Relaxed structures from a DFT study of S on C's site at the C core of the basal 90° Shockley partial in SiC (P63mc)

They can include metastable forms and reference structures, such as a clean host or a free molecule. Learned potentials proposed many of the starting structures, and made any amorphous part.

The defect in the dipole's cell (C447SSi448, charge -1, net moment 1 μB), relaxed in r2SCAN:
896
Lattice="19.5527 -20.1928 -1.5565 17.7566 20.1928 1.5522 0 0 12.3107" pbc="T T T"
Si 8.988 -2.378 -0.155
C 8.897 -5.499 -0.051
C 17.571 -17.967 -0.024
Si 19.36 -17.342 -0.021
C 19.453 -15.448 -0.02
Si 15.941 -14.799 -0.017
Si 21.242 -14.819 -0.021
C 15.974 -12.907 -0.015
C 21.287 -12.916 -0.018
Si 14.211 -12.279 -0.013
Si 19.516 -12.287 -0.016
Si 24.856 -12.308 -0.021
C 14.209 -10.406 -0.011
C 19.524 -10.394 -0.012
C 24.868 -10.396 -0.015
Si 12.435 -9.796 -0.012
Si 17.746 -9.766 -0.01
Si 23.086 -9.754 -0.013
Si 28.434 -9.763 -0.015
C 12.42 -7.926 -0.015
C 17.725 -7.874 -0.006
C 23.079 -7.843 -0.009
C 28.443 -7.833 -0.009
Si 8.89 -7.35 -0.028
Si 14.179 -7.287 -0.007
Si 19.494 -7.241 -0.007
Si 24.86 -7.198 -0.008
Si 30.235 -7.209 -0.018
C 14.142 -5.412 -0.002
C 19.443 -5.351 -0.003
C 24.832 -5.286 -0.002
C 30.26 -5.292 -0.023
Si 10.658 -4.89 -0.006
Si 5.402 -4.823 -0.036
Si 15.884 -4.751 0
Si 21.207 -4.706 -0.006
Si 32.08 -4.693 -0.016
Si 26.621 -4.619 0.031
C 10.665 -3.062 0.012
C 5.469 -2.931 -0.043
C 15.79 -2.861 0.007
C 21.093 -2.81 -0.007
C 32.16 -2.788 -0.023
Si 14.007 -2.256 0.012
Si 3.754 -2.236 -0.022
Si 19.274 -2.198 0.001
Si 24.646 -2.116 0.014
Si 30.373 -2.11 -0.033
C 13.818 -0.37 0.026
C 19.065 -0.312 0.004
C 35.993 -0.307 -0.018
C 26.566 -2.685 0.091
Si 12.023 0.223 0.073
Si 27.17 0.537 0.37
Si 9.468 0.171 1.329
C 8.119 -3.007 1.419
Si 25.08 0.535 1.406
C 8.951 2.071 1.441
C 20.22 -17.978 1.52
Si 22.024 -17.354 1.526
C 22.116 -15.459 1.519
C 16.806 -15.433 1.52
Si 18.584 -14.809 1.519
Si 23.915 -14.842 1.515
C 13.329 -12.885 1.527
C 18.627 -12.911 1.521
C 23.956 -12.932 1.519
Si 16.861 -12.283 1.523
Si 22.181 -12.291 1.521
C 11.553 -10.414 1.529
C 16.864 -10.399 1.527
C 22.193 -10.39 1.525
C 27.541 -10.409 1.523
Si 9.777 -9.809 1.527
Si 15.089 -9.779 1.529
Si 20.411 -9.76 1.527
Si 25.762 -9.754 1.524
C 9.771 -7.945 1.516
C 15.068 -7.897 1.531
C 20.395 -7.86 1.532
C 25.764 -7.831 1.529
Si 11.541 -7.335 1.53
Si 16.829 -7.258 1.533
Si 22.17 -7.224 1.531
Si 27.55 -7.189 1.534
C 11.527 -5.483 1.533
C 6.27 -5.438 1.512
C 16.78 -5.373 1.539
C 22.123 -5.329 1.534
C 27.558 -5.269 1.546
Si 8.061 -4.869 1.481
Si 13.257 -4.794 1.538
Si 18.533 -4.726 1.537
Si 23.896 -4.675 1.535
Si 29.384 -4.659 1.53
C 2.885 -2.861 1.528
C 13.199 -2.909 1.549
C 18.422 -2.834 1.54
C 23.78 -2.781 1.538
C 29.453 -2.762 1.529
Si 6.383 -2.496 1.489
Si 11.433 -2.323 1.548
Si 21.944 -2.174 1.537
Si 33.112 -2.176 1.52
S 6.725 -0.357 1.462
C 1.318 -0.316 1.538
C 21.697 -0.292 1.535
C 33.351 -0.285 1.493
Si 3.108 0.318 1.539
Si 19.899 0.328 1.547
Si 35.15 0.337 1.514
Si 29.923 0.393 1.52
C 3.331 2.201 1.532
C 19.727 2.221 1.548
Si 10.743 2.739 1.532
Si 5.152 2.817 1.526
Si 21.47 2.865 1.544
Si 31.857 2.892 1.538
C 10.683 4.649 1.539
C 5.24 4.708 1.529
C 16.068 4.709 1.548
C 21.398 4.751 1.548
C 31.921 4.778 1.539
Si 7.053 5.3 1.515
Si 12.465 5.306 1.546
Si 17.838 5.353 1.546
Si 28.428 5.456 1.547
C 7.08 7.227 1.53
C 12.444 7.221 1.544
C 17.8 7.25 1.545
C 23.121 7.284 1.549
C 28.428 7.32 1.543
Si 10.655 7.848 1.541
Si 16.013 7.867 1.545
Si 21.344 7.889 1.546
Si 26.654 7.915 1.549
C 10.659 9.769 1.542
C 16.008 9.762 1.544
C 21.332 9.768 1.543
C 26.646 9.776 1.541
Si 14.229 10.399 1.544
Si 19.559 10.396 1.542
Si 24.871 10.386 1.541
C 14.252 12.305 1.544
C 19.573 12.287 1.541
C 24.87 12.255 1.535
Si 16.04 12.928 1.543
Si 21.347 12.899 1.538
C 16.094 14.821 1.543
C 21.385 14.781 1.534
Si 17.888 15.449 1.541
C 17.997 17.345 1.542
Si 16.247 17.994 1.541
Si 16.619 -2.218 1.551
Si 27.661 -2.094 1.606
C 11.255 -0.438 1.58
C 16.402 -0.333 1.567
Si 14.574 0.276 1.597
C 14.382 2.172 1.562
C 30.081 2.286 1.555
C 24.911 2.387 1.553
Si 16.152 2.817 1.554
Si 26.663 2.99 1.601
C 26.666 4.846 1.573
Si 23.149 5.405 1.553
C 28.154 -0.241 1.736
C 8.846 -0.572 2.834
C 8.899 -5.485 3.037
Si 8.925 -2.343 2.989
Si 24.686 -2.119 3.046
C 30.815 -0.252 3.01
C 24.412 -0.237 3.003
Si 32.557 0.36 3.045
Si 7.953 2.712 2.996
C 7.954 4.639 3.037
C 17.566 -17.965 3.055
Si 19.358 -17.336 3.056
C 19.449 -15.444 3.057
Si 15.951 -14.784 3.06
Si 21.237 -14.82 3.057
C 15.98 -12.898 3.063
C 21.286 -12.916 3.059
Si 14.213 -12.281 3.067
Si 19.514 -12.287 3.061
Si 24.858 -12.308 3.056
C 14.211 -10.408 3.069
C 19.523 -10.394 3.066
C 24.869 -10.395 3.063
Si 12.437 -9.8 3.068
Si 17.745 -9.767 3.068
Si 23.087 -9.753 3.064
Si 28.434 -9.762 3.065
C 12.425 -7.934 3.067
C 17.724 -7.875 3.072
C 23.079 -7.842 3.069
C 28.443 -7.832 3.073
Si 8.893 -7.341 3.054
Si 14.18 -7.288 3.071
Si 19.492 -7.241 3.071
Si 24.861 -7.199 3.068
Si 30.235 -7.209 3.074
C 14.143 -5.413 3.076
C 19.44 -5.352 3.076
C 24.834 -5.289 3.07
C 30.262 -5.292 3.081
Si 10.657 -4.858 3.065
Si 5.418 -4.814 3.066
Si 15.882 -4.748 3.079
Si 21.204 -4.708 3.073
Si 32.086 -4.7 3.07
Si 26.624 -4.622 3.075
C 10.652 -3.005 3.081
C 5.511 -2.917 3.063
C 15.784 -2.857 3.089
C 21.086 -2.815 3.075
C 32.179 -2.806 3.072
C 26.573 -2.689 3.078
Si 13.992 -2.251 3.102
Si 3.788 -2.234 3.064
Si 19.27 -2.199 3.08
Si 30.41 -2.114 3.065
C 3.971 -0.334 3.081
C 19.052 -0.315 3.079
C 35.986 -0.304 3.065
Si 0.483 0.327 3.079
Si 17.251 0.308 3.095
Si 22.557 0.36 3.053
C 11.654 2.104 3.106
C 6.053 2.173 3.063
C 17.072 2.203 3.09
C 22.356 2.248 3.085
C 32.705 2.253 3.07
C 27.525 2.376 3.147
Si 13.446 2.768 3.102
Si 18.825 2.842 3.085
Si 24.072 2.93 3.103
Si 34.481 2.87 3.066
Si 29.276 2.996 3.09
C 13.375 4.673 3.088
C 18.742 4.73 3.085
C 24.032 4.802 3.102
C 29.301 4.849 3.081
Si 9.758 5.273 3.075
Si 15.154 5.329 3.087
Si 20.501 5.374 3.085
Si 25.785 5.445 3.107
Si 31.072 5.433 3.078
C 9.761 7.205 3.079
C 15.123 7.235 3.084
C 20.465 7.264 3.084
C 25.772 7.311 3.092
Si 7.98 7.861 3.071
Si 13.333 7.855 3.084
Si 18.684 7.878 3.083
Si 23.997 7.905 3.087
Si 29.314 7.915 3.082
C 13.333 9.764 3.083
C 18.674 9.766 3.082
C 23.987 9.773 3.081
Si 11.553 10.415 3.081
Si 16.899 10.398 3.082
Si 22.216 10.395 3.08
C 11.569 12.34 3.084
C 16.92 12.296 3.081
C 22.223 12.278 3.077
Si 13.366 12.948 3.082
Si 18.701 12.919 3.08
Si 23.999 12.876 3.073
C 13.411 14.847 3.081
C 18.754 14.81 3.079
Si 20.538 15.432 3.077
Si 15.22 15.465 3.081
C 15.323 17.362 3.08
Si 18.899 17.983 3.083
C 13.715 -0.373 3.16
Si 11.804 0.193 3.216
Si 5.72 0.34 3.251
Si 27.874 0.563 3.441
Si 8.461 0.201 4.375
C 8.092 -3.006 4.533
Si 29.966 0.538 4.467
C 8.804 2.089 4.542
C 20.218 -17.975 4.591
Si 22.022 -17.348 4.592
C 22.114 -15.454 4.593
C 16.802 -15.434 4.598
Si 18.582 -14.808 4.597
Si 23.913 -14.837 4.593
C 13.326 -12.893 4.606
C 18.626 -12.91 4.6
C 23.955 -12.928 4.594
Si 16.86 -12.282 4.603
Si 22.18 -12.289 4.597
C 11.554 -10.415 4.607
C 16.863 -10.398 4.607
C 22.193 -10.389 4.602
C 27.54 -10.408 4.6
Si 9.778 -9.812 4.603
Si 15.089 -9.778 4.608
Si 20.411 -9.759 4.605
Si 25.762 -9.751 4.602
C 9.773 -7.951 4.592
C 15.068 -7.895 4.611
C 20.396 -7.858 4.609
C 25.763 -7.828 4.607
Si 11.54 -7.335 4.602
Si 16.828 -7.257 4.612
Si 22.173 -7.221 4.608
Si 27.545 -7.179 4.612
C 6.269 -5.453 4.596
C 11.525 -5.479 4.605
C 16.779 -5.373 4.617
C 22.13 -5.324 4.611
C 27.536 -5.245 4.624
Si 8.042 -4.861 4.573
Si 13.261 -4.804 4.619
Si 18.532 -4.726 4.616
Si 23.907 -4.668 4.608
Si 29.339 -4.607 4.606
C 2.895 -2.858 4.603
C 13.205 -2.925 4.637
C 18.42 -2.834 4.62
C 23.814 -2.765 4.601
C 29.335 -2.634 4.601
Si 6.417 -2.278 4.6
Si 16.62 -2.219 4.628
Si 21.955 -2.172 4.606
Si 33.123 -2.176 4.601
C 1.348 -0.315 4.622
C 16.416 -0.333 4.636
C 21.698 -0.292 4.584
C 33.351 -0.286 4.599
Si 19.896 0.328 4.608
Si 35.146 0.339 4.606
Si 25.12 0.387 4.601
C 3.356 2.199 4.619
C 14.399 2.175 4.636
C 19.722 2.221 4.622
C 24.958 2.285 4.634
C 30.138 2.388 4.617
Si 10.683 2.68 4.619
Si 5.185 2.81 4.632
Si 16.16 2.821 4.629
Si 21.464 2.866 4.621
Si 31.889 2.934 4.611
C 10.658 4.619 4.621
C 5.251 4.705 4.614
C 16.073 4.712 4.625
C 21.395 4.752 4.623
C 26.664 4.833 4.649
C 31.941 4.806 4.614
Si 7.065 5.298 4.594
Si 12.452 5.29 4.623
Si 17.84 5.355 4.624
Si 23.142 5.417 4.628
Si 28.428 5.445 4.63
C 7.083 7.225 4.607
C 12.438 7.213 4.622
C 17.801 7.251 4.622
C 23.117 7.292 4.625
C 28.428 7.314 4.624
Si 10.654 7.851 4.618
Si 16.014 7.867 4.622
Si 21.342 7.892 4.623
Si 26.655 7.913 4.628
C 10.659 9.77 4.62
C 16.009 9.763 4.621
C 21.331 9.771 4.619
C 26.647 9.774 4.619
Si 14.23 10.401 4.621
Si 19.56 10.399 4.62
Si 24.873 10.387 4.618
C 14.252 12.309 4.621
C 19.576 12.29 4.618
C 24.873 12.259 4.612
Si 16.041 12.929 4.62
Si 21.351 12.903 4.617
C 16.095 14.822 4.619
C 21.396 14.788 4.614
Si 17.89 15.452 4.619
C 17.998 17.348 4.621
Si 16.246 17.995 4.62
Si 11.435 -2.381 4.655
Si 27.381 -2.066 4.672
C 6.629 -0.382 4.674
Si 3.161 0.311 4.65
Si 14.602 0.28 4.656
Si 26.669 2.972 4.675
C 26.894 -0.234 4.799
C 11.044 -0.556 4.899
C 9.5 -0.552 5.665
Si 8.993 -2.382 6.021
C 17.567 -17.966 6.128
Si 19.354 -17.339 6.129
C 19.45 -15.445 6.133
Si 15.94 -14.799 6.138
Si 21.238 -14.814 6.131
C 15.974 -12.907 6.141
C 21.285 -12.912 6.136
Si 14.211 -12.279 6.143
Si 19.514 -12.285 6.139
Si 24.855 -12.303 6.133
C 14.209 -10.406 6.145
C 19.523 -10.392 6.143
C 24.868 -10.392 6.14
Si 12.435 -9.797 6.147
Si 17.746 -9.765 6.145
Si 23.086 -9.752 6.142
Si 28.434 -9.762 6.14
C 12.42 -7.926 6.148
C 17.725 -7.873 6.149
C 23.078 -7.841 6.146
C 28.443 -7.832 6.146
Si 8.891 -7.356 6.128
Si 19.493 -7.24 6.149
Si 24.86 -7.197 6.147
Si 30.235 -7.208 6.137
C 8.899 -5.51 6.108
C 30.26 -5.292 6.132
Si 5.417 -4.802 6.13
Si 21.206 -4.705 6.15
Si 32.079 -4.693 6.139
C 5.501 -2.914 6.12
C 21.093 -2.81 6.148
C 32.158 -2.788 6.131
Si 3.795 -2.229 6.149
Si 30.372 -2.11 6.122
C 24.236 -0.261 6.106
C 35.998 -0.306 6.134
C 30.633 -0.219 6.073
Si 0.482 0.328 6.149
Si 22.493 0.351 6.133
Si 32.487 0.37 6.115
C 32.692 2.254 6.147
Si 7.955 2.726 6.112
Si 34.474 2.868 6.148
C 7.957 4.65 6.136
Si 7.98 7.863 6.149
Si 14.178 -7.287 6.152
C 14.141 -5.411 6.161
C 19.442 -5.35 6.153
C 24.832 -5.285 6.153
Si 10.657 -4.896 6.153
Si 15.883 -4.75 6.159
Si 26.621 -4.619 6.186
C 10.668 -3.069 6.178
C 15.788 -2.86 6.17
C 26.566 -2.685 6.246
Si 14.003 -2.256 6.178
Si 19.273 -2.198 6.156
Si 24.646 -2.116 6.169
C 13.801 -0.369 6.205
C 4.048 -0.338 6.2
C 19.064 -0.312 6.16
Si 17.249 0.309 6.176
C 11.692 2.115 6.165
C 6.091 2.152 6.176
C 17.071 2.203 6.171
C 22.347 2.247 6.155
C 27.514 2.353 6.226
Si 13.465 2.789 6.167
Si 18.826 2.84 6.164
Si 24.066 2.934 6.156
Si 29.268 2.945 6.172
C 13.383 4.685 6.164
C 18.743 4.729 6.163
C 24.029 4.804 6.16
C 29.294 4.818 6.167
Si 9.759 5.281 6.152
Si 15.16 5.335 6.162
Si 20.502 5.373 6.163
Si 25.784 5.442 6.181
Si 31.066 5.421 6.156
C 9.761 7.21 6.156
C 15.126 7.238 6.161
C 20.466 7.263 6.162
C 25.772 7.31 6.168
Si 13.335 7.856 6.159
Si 18.685 7.878 6.161
Si 23.997 7.904 6.164
Si 29.315 7.916 6.16
C 13.335 9.762 6.159
C 18.675 9.766 6.159
C 23.987 9.772 6.158
Si 11.556 10.411 6.159
Si 16.9 10.398 6.159
Si 22.215 10.394 6.158
C 11.575 12.329 6.162
C 16.921 12.297 6.158
C 22.223 12.275 6.154
Si 13.369 12.945 6.161
Si 18.702 12.92 6.157
Si 23.998 12.871 6.153
C 13.416 14.844 6.163
C 18.756 14.811 6.156
Si 20.542 15.437 6.156
Si 15.222 15.463 6.159
C 15.329 17.36 6.159
Si 18.91 17.983 6.16
Si 12.002 0.218 6.267
Si 5.936 0.257 6.26
Si 27.169 0.537 6.525
Si 9.43 0.203 7.429
C 8.075 -3.033 7.548
Si 8.037 -4.878 7.626
C 33.346 -0.285 7.644
Si 25.08 0.535 7.561
C 8.967 2.097 7.598
C 20.21 -17.976 7.666
Si 22.012 -17.347 7.664
C 22.111 -15.452 7.668
C 16.805 -15.433 7.675
Si 18.584 -14.808 7.674
Si 23.909 -14.832 7.66
C 13.329 -12.886 7.682
C 18.627 -12.911 7.677
C 23.954 -12.924 7.67
Si 16.861 -12.283 7.679
Si 22.179 -12.288 7.675
C 11.552 -10.415 7.686
C 16.864 -10.399 7.683
C 22.192 -10.388 7.68
C 27.541 -10.408 7.679
Si 9.777 -9.81 7.683
Si 15.089 -9.78 7.685
Si 20.41 -9.759 7.683
Si 25.762 -9.752 7.68
C 9.77 -7.946 7.675
C 15.07 -7.897 7.688
C 20.395 -7.86 7.687
C 25.764 -7.83 7.685
Si 11.537 -7.33 7.691
Si 16.83 -7.258 7.689
Si 22.17 -7.224 7.686
Si 27.55 -7.189 7.69
C 6.26 -5.454 7.668
C 11.519 -5.471 7.702
C 16.781 -5.373 7.695
C 22.123 -5.329 7.689
C 27.558 -5.269 7.701
Si 13.251 -4.79 7.698
Si 18.534 -4.726 7.693
Si 23.896 -4.675 7.69
Si 29.384 -4.658 7.685
C 2.883 -2.87 7.675
C 13.181 -2.901 7.717
C 18.423 -2.833 7.697
C 23.78 -2.781 7.693
C 29.453 -2.762 7.685
Si 6.38 -2.352 7.673
Si 11.41 -2.313 7.711
Si 16.621 -2.217 7.708
Si 21.945 -2.174 7.692
Si 33.11 -2.176 7.673
C 1.325 -0.316 7.682
C 16.405 -0.332 7.725
C 21.699 -0.292 7.689
Si 3.128 0.313 7.688
Si 19.901 0.328 7.701
Si 35.143 0.338 7.661
Si 29.923 0.393 7.675
C 3.336 2.204 7.685
C 14.387 2.177 7.719
C 19.728 2.221 7.702
C 30.08 2.286 7.71
C 24.911 2.387 7.708
Si 5.167 2.812 7.682
Si 10.753 2.755 7.691
Si 16.156 2.82 7.71
Si 21.471 2.866 7.698
Si 31.857 2.892 7.693
C 5.242 4.711 7.683
C 10.688 4.66 7.696
C 16.07 4.712 7.703
C 21.398 4.751 7.702
C 26.666 4.846 7.729
C 31.921 4.778 7.694
Si 7.053 5.31 7.669
Si 12.469 5.313 7.702
Si 17.839 5.355 7.702
Si 23.149 5.405 7.708
Si 28.428 5.456 7.702
C 7.079 7.234 7.685
C 12.446 7.225 7.699
C 17.8 7.251 7.7
C 23.121 7.284 7.703
C 28.428 7.32 7.698
Si 10.656 7.851 7.697
Si 16.014 7.868 7.7
Si 21.344 7.889 7.7
Si 26.654 7.914 7.705
C 10.659 9.771 7.698
C 16.009 9.763 7.699
C 21.332 9.767 7.697
C 26.647 9.775 7.697
Si 14.23 10.399 7.699
Si 19.56 10.397 7.697
Si 24.871 10.384 7.696
C 14.252 12.306 7.699
C 19.576 12.289 7.695
C 24.87 12.252 7.691
Si 16.041 12.928 7.698
Si 21.351 12.903 7.693
C 16.095 14.821 7.697
C 21.395 14.786 7.69
Si 17.89 15.449 7.695
C 18 17.345 7.694
Si 16.25 17.994 7.694
Si 27.661 -2.094 7.761
C 11.185 -0.425 7.804
Si 14.582 0.283 7.755
Si 26.663 2.99 7.757
C 6.753 -0.517 7.889
C 28.153 -0.241 7.891
C 8.278 -0.528 8.668
Si 8.81 -2.356 9.089
Si 7.932 2.721 9.135
C 17.565 -17.967 9.21
Si 19.357 -17.338 9.208
C 19.449 -15.445 9.212
Si 15.952 -14.785 9.216
Si 21.236 -14.819 9.21
C 15.981 -12.899 9.219
C 21.286 -12.915 9.214
Si 14.213 -12.281 9.222
Si 19.515 -12.287 9.217
Si 24.857 -12.308 9.211
C 14.211 -10.408 9.224
C 19.523 -10.394 9.221
C 24.869 -10.395 9.218
Si 12.437 -9.799 9.224
Si 17.746 -9.768 9.223
Si 23.086 -9.753 9.22
Si 28.433 -9.762 9.221
C 12.425 -7.932 9.223
C 17.725 -7.875 9.227
C 23.079 -7.842 9.224
C 28.443 -7.832 9.229
Si 8.888 -7.34 9.209
Si 14.18 -7.287 9.226
Si 19.493 -7.241 9.226
Si 24.861 -7.199 9.224
Si 30.235 -7.209 9.23
C 8.882 -5.48 9.19
C 14.143 -5.411 9.231
C 19.442 -5.352 9.231
C 24.835 -5.289 9.226
C 30.262 -5.292 9.237
Si 5.408 -4.816 9.212
Si 10.625 -4.834 9.22
Si 15.883 -4.748 9.235
Si 21.205 -4.708 9.229
Si 32.086 -4.7 9.225
Si 26.624 -4.622 9.231
C 5.486 -2.937 9.214
C 10.578 -2.942 9.235
C 15.783 -2.855 9.244
C 21.088 -2.815 9.23
C 32.179 -2.806 9.226
C 26.574 -2.689 9.233
Si 3.772 -2.242 9.212
Si 19.273 -2.199 9.235
Si 24.686 -2.119 9.201
Si 30.41 -2.114 9.221
C 3.941 -0.344 9.225
C 19.058 -0.315 9.233
C 30.814 -0.252 9.165
C 35.97 -0.305 9.208
C 24.413 -0.237 9.158
Si 0.459 0.328 9.211
Si 5.739 0.255 9.24
Si 17.26 0.311 9.249
Si 22.558 0.36 9.208
Si 32.557 0.359 9.199
C 6.048 2.145 9.202
C 17.076 2.205 9.245
C 22.356 2.248 9.24
C 32.705 2.252 9.225
Si 18.828 2.844 9.24
Si 34.48 2.87 9.22
Si 29.276 2.996 9.245
C 7.949 4.644 9.189
C 13.378 4.68 9.244
C 18.744 4.731 9.24
C 29.301 4.848 9.236
Si 9.755 5.276 9.229
Si 15.157 5.333 9.243
Si 20.502 5.375 9.24
Si 31.073 5.433 9.233
C 9.76 7.207 9.234
C 15.124 7.237 9.24
C 20.466 7.264 9.239
C 25.772 7.311 9.248
Si 7.979 7.863 9.227
Si 13.333 7.857 9.24
Si 18.685 7.878 9.238
Si 23.997 7.904 9.242
Si 29.314 7.915 9.239
C 13.333 9.764 9.239
C 18.674 9.765 9.236
C 23.986 9.771 9.236
Si 11.553 10.415 9.238
Si 16.899 10.398 9.237
Si 22.214 10.392 9.235
C 11.569 12.34 9.239
C 16.92 12.296 9.236
C 22.22 12.272 9.232
Si 13.366 12.948 9.237
Si 18.7 12.918 9.234
Si 23.994 12.87 9.228
C 13.41 14.847 9.235
C 18.753 14.807 9.233
Si 20.538 15.43 9.229
Si 15.219 15.464 9.234
C 15.321 17.361 9.231
Si 18.903 17.982 9.231
Si 13.992 -2.248 9.258
C 13.722 -0.367 9.316
C 11.665 2.119 9.263
C 27.525 2.375 9.302
Si 13.455 2.78 9.259
Si 24.072 2.93 9.258
C 24.032 4.802 9.257
Si 25.785 5.444 9.263
Si 11.839 0.218 9.383
Si 27.875 0.562 9.597
Si 8.316 0.213 10.494
Si 29.967 0.537 10.623
C 20.215 -17.978 10.747
Si 22.016 -17.35 10.741
C 22.114 -15.457 10.748
Si 23.911 -14.839 10.745
C 23.956 -12.93 10.749
C 9.771 -7.946 10.747
C 6.259 -5.462 10.747
C 11.516 -5.463 10.749
Si 8.024 -4.861 10.725
C 8.05 -2.996 10.681
Si 6.362 -2.293 10.745
C 1.289 -0.317 10.75
C 21.699 -0.292 10.739
Si 3.07 0.316 10.739
C 8.777 2.076 10.674
Si 5.157 2.827 10.735
Si 7.059 5.295 10.746
C 16.804 -15.436 10.754
Si 18.584 -14.81 10.753
C 13.325 -12.892 10.761
C 18.627 -12.912 10.756
Si 16.861 -12.283 10.759
Si 22.18 -12.291 10.753
C 11.553 -10.415 10.761
C 16.864 -10.399 10.762
C 22.193 -10.39 10.758
C 27.54 -10.411 10.756
Si 9.778 -9.809 10.758
Si 15.089 -9.778 10.762
Si 20.412 -9.759 10.76
Si 25.762 -9.753 10.758
C 15.069 -7.895 10.765
C 20.396 -7.858 10.764
C 25.762 -7.829 10.763
Si 11.536 -7.326 10.752
Si 16.83 -7.258 10.766
Si 22.173 -7.222 10.764
Si 27.545 -7.18 10.768
C 16.781 -5.373 10.771
C 22.13 -5.324 10.767
C 27.536 -5.245 10.78
Si 13.257 -4.8 10.769
Si 18.534 -4.727 10.77
Si 23.907 -4.668 10.764
Si 29.339 -4.607 10.762
C 2.872 -2.868 10.751
C 13.19 -2.921 10.782
C 18.424 -2.834 10.774
C 23.814 -2.766 10.756
C 29.336 -2.634 10.757
Si 11.421 -2.363 10.803
Si 16.625 -2.218 10.781
Si 21.956 -2.172 10.762
Si 33.122 -2.177 10.756
Si 27.381 -2.066 10.828
C 6.529 -0.396 10.781
C 16.428 -0.332 10.786
C 33.35 -0.286 10.754
Si 14.621 0.285 10.806
Si 19.898 0.328 10.763
Si 35.145 0.337 10.759
Si 25.12 0.386 10.757
C 3.33 2.203 10.754
C 14.405 2.18 10.79
C 19.723 2.221 10.778
C 24.958 2.285 10.789
C 30.138 2.388 10.773
Si 10.679 2.678 10.773
Si 16.165 2.824 10.785
Si 21.464 2.866 10.776
Si 31.89 2.933 10.767
Si 26.669 2.972 10.83
C 10.651 4.615 10.775
C 5.24 4.716 10.752
C 16.075 4.714 10.781
C 21.395 4.752 10.779
C 26.663 4.833 10.804
C 31.941 4.806 10.77
Si 12.449 5.29 10.779
Si 17.842 5.356 10.779
Si 23.142 5.417 10.784
Si 28.428 5.444 10.785
C 7.082 7.224 10.763
C 12.436 7.212 10.777
C 17.802 7.252 10.778
C 23.117 7.292 10.781
C 28.428 7.313 10.779
Si 10.652 7.849 10.774
Si 16.015 7.868 10.777
Si 21.342 7.891 10.778
Si 26.655 7.913 10.783
C 10.658 9.769 10.776
C 16.009 9.763 10.776
C 21.33 9.768 10.775
C 26.646 9.773 10.775
Si 14.23 10.401 10.776
Si 19.558 10.397 10.775
Si 24.872 10.385 10.773
C 14.251 12.308 10.776
C 19.572 12.286 10.774
C 24.871 12.255 10.767
Si 16.039 12.928 10.774
Si 21.347 12.899 10.771
C 16.092 14.821 10.773
C 21.388 14.779 10.768
Si 17.886 15.449 10.77
C 17.991 17.345 10.767
Si 16.24 17.994 10.769
C 11.026 -0.536 11.013
C 26.894 -0.234 10.954
C 9.469 -0.556 11.721
Si 5.603 0.354 12.145
C 30.636 -0.219 12.23
C 3.879 -0.335 12.281
C 24.236 -0.261 12.261
Si 0.473 0.326 12.303
Si 17.251 0.309 12.331
Si 22.493 0.351 12.289
Si 32.491 0.37 12.273
C 11.691 2.116 12.311
C 6.023 2.183 12.284
C 17.072 2.203 12.327
C 22.347 2.247 12.311
C 32.694 2.253 12.304
Si 7.93 2.698 12.26
Si 13.464 2.79 12.32
Si 18.827 2.84 12.32
Si 24.066 2.934 12.312
Si 29.269 2.945 12.328
Si 34.477 2.866 12.305
C 7.946 4.631 12.288
C 13.383 4.685 12.318
C 18.743 4.729 12.319
C 24.029 4.803 12.316
C 29.294 4.818 12.322
Si 9.752 5.271 12.308
Si 15.159 5.335 12.317
Si 20.502 5.373 12.319
Si 25.784 5.442 12.337
Si 31.066 5.421 12.312
C 9.758 7.204 12.312
C 15.125 7.238 12.316
C 20.466 7.263 12.318
C 25.771 7.309 12.324
Si 7.979 7.86 12.305
Si 13.334 7.854 12.314
Si 18.684 7.877 12.317
Si 23.997 7.904 12.32
Si 29.314 7.916 12.315
C 13.334 9.761 12.314
C 18.674 9.765 12.315
C 23.986 9.772 12.314
Si 11.555 10.41 12.315
Si 16.899 10.397 12.315
Si 22.214 10.391 12.313
C 11.575 12.328 12.317
C 16.918 12.295 12.314
C 22.219 12.271 12.31
Si 13.369 12.945 12.317
Si 18.698 12.917 12.312
Si 23.995 12.866 12.306
C 13.416 14.844 12.318
C 18.749 14.807 12.31
Si 20.531 15.429 12.304
Si 15.222 15.463 12.314
C 15.329 17.36 12.314
Si 18.89 17.981 12.306
C 27.514 2.353 12.381
